Relaxed surfaces of NbGaGe (Cmcm)

Miller indices refer to the conventional cell with roughly a = 3.7 Å, b = 14.1 Å, c = 3.8 Å. A slab's termination, or an adsorbate's site, needn't be the most stable one. Unless it was free, the lattice is the bulk crystal's, which may come from another functional.

A (010) slab (4 Ga, 4 Ge and 4 Nb atoms), relaxed in RPBE:
12
Lattice="3.7354 0 0 0 3.8219 0 0 0 27.2965" pbc="T T F"
Ga 0 0.955 7.358
Nb 1.868 2.866 8.06
Ge 1.868 0.955 10.077
Ge 0 2.866 10.081
Nb 0 0.955 12.155
Ga 1.868 2.866 12.784
Ga 1.868 0.955 14.512
Nb 0 2.866 15.142
Ge 0 0.955 17.216
Ge 1.868 2.866 17.22
Nb 1.868 0.955 19.236
Ga 0 2.866 19.938

A (010) slab with H added as an adsorbate (8 Ga, 8 Ge, 1 H and 8 Nb atoms), relaxed in RPBE with the first 16 atoms held:
25
Lattice="3.7354 3.8219 0 -3.7354 3.8219 0 0 0 27.2965" pbc="T T F"
Ga 0 0.955 6.108
Ga 0 4.777 6.108
Nb -1.868 2.866 6.81
Nb 1.868 2.866 6.81
Ge 0 2.866 8.831
Ge -1.868 4.777 8.827
Ge 1.868 4.777 8.827
Ge 0 6.688 8.831
Nb 0 0.955 10.905
Nb 0 4.777 10.905
Ga -1.868 2.866 11.534
Ga 1.868 2.866 11.534
Ga -1.868 4.777 13.262
Ga 1.868 4.777 13.262
Nb 0 2.866 13.892
Nb 0 6.688 13.892
Ge -0.005 0.954 15.979
Ge -1.868 2.861 15.97
Ge 1.868 2.869 15.971
Ge 0.005 4.776 15.979
Nb -1.868 4.782 18.037
Nb 1.868 4.779 17.965
Ga 0 2.867 18.685
Ga 0 6.689 18.685
H -1.868 4.828 19.864

A (010) slab with H added as an adsorbate (8 Ga, 8 Ge, 1 H and 8 Nb atoms), relaxed in RPBE with the first 16 atoms held:
25
Lattice="3.7354 3.8219 0 -3.7354 3.8219 0 0 0 27.2965" pbc="T T F"
Ga 0 0.955 6.108
Ga 0 4.777 6.108
Nb -1.868 2.866 6.81
Nb 1.868 2.866 6.81
Ge 0 2.866 8.831
Ge -1.868 4.777 8.827
Ge 1.868 4.777 8.827
Ge 0 6.688 8.831
Nb 0 0.955 10.905
Nb 0 4.777 10.905
Ga -1.868 2.866 11.534
Ga 1.868 2.866 11.534
Ga -1.868 4.777 13.262
Ga 1.868 4.777 13.262
Nb 0 2.866 13.892
Nb 0 6.688 13.892
Ge -1.867 2.866 15.939
Ge 0 0.956 15.959
Ge 1.865 2.866 15.95
Ge 0 4.777 15.959
Nb -1.868 4.691 17.992
Nb 1.867 4.864 17.992
Ga 0.154 2.866 18.729
Ga -0.158 6.688 18.72
H -1.852 2.866 19.056
